Relaxed crystal structures

InSe (P63/mmc), relaxed in HSE06+D3:
{"group": "P6_3/mmc", "cell": {"a": 3.98, "c": 16.5}, "sites": [["In", "4f", "1/3", "2/3", 0.1663], ["Se", "4f", "1/3", "2/3", 0.5897]]}
